Relaxed structures: Cmcm Ta3N5(110) on I41/amd ZrSiO4(110)

1 cell of Ta3N5(110) on 2 of ZrSiO4(110), with [1-10] along [1-1-1]; the film is strained by +4.6% and −4.9% in the plane and +0.2% along its normal. The learned potential PET-MAD placed the film on the substrate, for up to three pairs of terminations. DFT then relaxed up to 6 Å on each side of the interface, with the rest of the substrate held and the rest of the film rigid, and the same atoms of each slab alone.

The strained slab of Cmcm Ta3N5(110) alone (70 N and 42 Ta atoms), relaxed in r2SCAN+rVV10:
112
Lattice="5.5484 0 0 0.9175 10.0844 0 0 0 38.4" pbc="T T F"
N 2.861 2.141 7.202
N 3.159 5.708 7.189
N 2.824 8.979 7.52
Ta 2.185 3.985 7.734
Ta 1.391 0.84 7.914
N 0.395 2.661 7.997
Ta 1.939 7.148 7.951
N 5.506 7.58 8.247
N 0.811 5.245 8.316
N 4.966 0.157 8.488
Ta 4.306 1.988 8.679
Ta 4.615 5.82 8.737
Ta 4.366 8.993 8.963
N 3.357 3.972 9.236
N 2.392 0.761 9.486
N 2.999 7.226 9.505
N 4.467 2.096 10.801
N 4.773 5.672 10.796
N 4.439 8.953 11.038
Ta 3.534 3.886 11.244
Ta 2.645 0.775 11.494
Ta 3.238 7.056 11.507
N 1.91 2.655 11.756
N 2.302 5.285 11.923
N 1.442 7.609 12.023
N 0.923 0.167 12.185
Ta 0.191 2.046 12.411
Ta 6.064 5.841 12.414
Ta 5.766 9.009 12.662
N 4.86 3.969 12.802
N 3.908 0.728 13.044
N 4.49 7.255 13.061
N 0.651 5.649 14.432
N 0.308 2.091 14.453
N 5.828 8.937 14.693
Ta 4.923 3.9 14.831
Ta 4.035 0.778 15.081
Ta 4.617 7.064 15.079
N 3.305 2.644 15.345
N 3.683 5.288 15.492
N 2.844 7.618 15.637
N 2.305 0.181 15.779
Ta 1.58 2.046 16.043
Ta 1.905 5.841 16.046
Ta 1.607 9.009 16.294
N 0.701 3.969 16.434
N 5.298 0.728 16.676
N 5.88 7.255 16.693
N 1.698 2.091 18.085
N 2.04 5.649 18.064
N 1.669 8.937 18.325
Ta 0.763 3.9 18.463
Ta 5.424 0.778 18.712
Ta 6.006 7.064 18.711
N 4.694 2.644 18.977
N 5.072 5.288 19.124
N 4.234 7.618 19.269
N 3.695 0.181 19.411
Ta 2.97 2.046 19.675
Ta 3.294 5.841 19.677
Ta 2.997 9.009 19.926
N 2.09 3.969 20.066
N 1.138 0.728 20.308
N 1.721 7.255 20.325
N 3.087 2.091 21.717
N 3.429 5.649 21.696
N 3.058 8.937 21.957
Ta 2.153 3.9 22.095
Ta 1.265 0.778 22.345
Ta 1.847 7.064 22.343
N 0.535 2.644 22.609
N 0.913 5.288 22.756
N 5.623 7.618 22.901
N 5.084 0.181 23.043
Ta 4.359 2.046 23.307
Ta 4.684 5.841 23.309
Ta 4.386 9.009 23.558
N 3.479 3.969 23.698
N 2.528 0.728 23.939
N 3.11 7.255 23.957
N 4.476 2.091 25.349
N 4.819 5.649 25.328
N 4.448 8.937 25.589
Ta 3.542 3.9 25.727
Ta 2.655 0.778 25.976
Ta 3.236 7.064 25.975
N 1.924 2.644 26.241
N 2.302 5.288 26.387
N 1.457 7.632 26.443
N 0.922 0.177 26.62
Ta 0.193 2.049 26.906
Ta 6.066 5.86 26.892
Ta 5.767 9.026 27.143
N 4.846 3.974 27.358
N 3.928 0.731 27.588
N 4.539 7.247 27.591
N 0.481 2.118 28.898
N 0.77 5.683 28.889
N 5.944 8.944 29.169
Ta 4.918 3.914 29.43
Ta 4.082 0.811 29.734
Ta 4.723 7.096 29.669
N 3.421 2.665 29.88
N 2.989 7.706 30.048
N 3.812 5.338 30.207
Ta 1.828 5.772 30.449
N 2.461 0.176 30.477
Ta 1.46 2.025 30.476
Ta 1.616 8.954 30.643
N 0.982 3.948 30.901
N 5.537 0.711 31.165
N 6.19 7.227 31.203
